Relaxed point defects in YKCaSrTe4 (Imma)

Each is one defect in a periodic cell, named by the atoms that it adds and removes. Nearby atoms may have rearranged, and its site needn't be the most stable one. Unless it was free, the lattice is the bulk crystal's, which may come from another functional.

One Te vacancy (Ca8K8Sr8Te31Y8), relaxed in r2SCAN+rVV10:
63
Lattice="-9.361 9.0701 0 18.722 0 0 9.361 -18.1401 -13.0319" pbc="T T T"
Te 7.263 -15.873 -12.991
Te 16.593 -15.873 -12.989
Te 20.827 -15.873 -12.984
Te 9.374 -13.696 -9.966
Te 18.735 -8.979 -9.966
Te 18.717 -13.677 -9.939
Te 9.356 -8.998 -9.939
Sr 7.017 -11.342 -9.788
Sr 11.7 -11.337 -9.789
Sr 16.378 -11.333 -9.788
Sr 21.061 -11.338 -9.789
Ca 2.331 -6.803 -9.799
Ca 7.021 -6.803 -9.784
Ca 11.693 -6.803 -9.766
Ca 16.378 -6.803 -9.785
Te 4.675 -8.991 -9.634
Te 14.036 -8.99 -9.622
Te 4.675 -4.614 -9.634
Te 14.036 -4.615 -9.622
Te 2.557 -6.803 -6.592
Te 6.791 -6.803 -6.581
Te 16.153 -6.803 -6.579
Y 4.674 -9.07 -6.528
K 9.353 -9.071 -6.522
Y 14.03 -9.064 -6.517
K 18.715 -9.071 -6.536
Te 11.913 -6.803 -6.534
K -0.007 -4.534 -6.536
Y 4.674 -4.535 -6.528
K 9.353 -4.534 -6.522
Y 14.03 -4.541 -6.517
Te 2.558 -2.268 -6.476
Te 6.788 -2.264 -6.474
Te 11.919 -2.267 -6.476
Te 16.149 -2.271 -6.474
Te 4.673 -4.461 -3.427
Te 14.03 -4.466 -3.413
Te 4.669 -0.069 -3.413
Te 14.034 -0.074 -3.427
Ca 2.334 -2.267 -3.27
Ca 7.009 -2.264 -3.262
Ca 11.695 -2.268 -3.27
Ca 16.37 -2.271 -3.262
Sr -2.346 2.268 -3.271
Sr 7.017 2.268 -3.269
Sr 11.693 2.268 -3.268
Sr 2.313 2.268 -3.181
Te -0.006 -0.076 -3.112
Te 9.354 -0.077 -3.114
Te -0.006 4.611 -3.112
Te 9.354 4.612 -3.114
Te -2.127 6.802 -0.062
Te 2.113 6.791 -0.066
Te 7.234 6.803 -0.062
Te 11.474 6.814 -0.066
Y -0.001 0.012 -0.024
Y 9.348 -0.005 -0.012
K 14.034 0.001 -0.009
K 4.592 0.078 -0.005
K -4.688 4.534 -0.009
Y -0.001 4.523 -0.024
K 4.592 4.457 -0.005
Y 9.348 4.54 -0.012
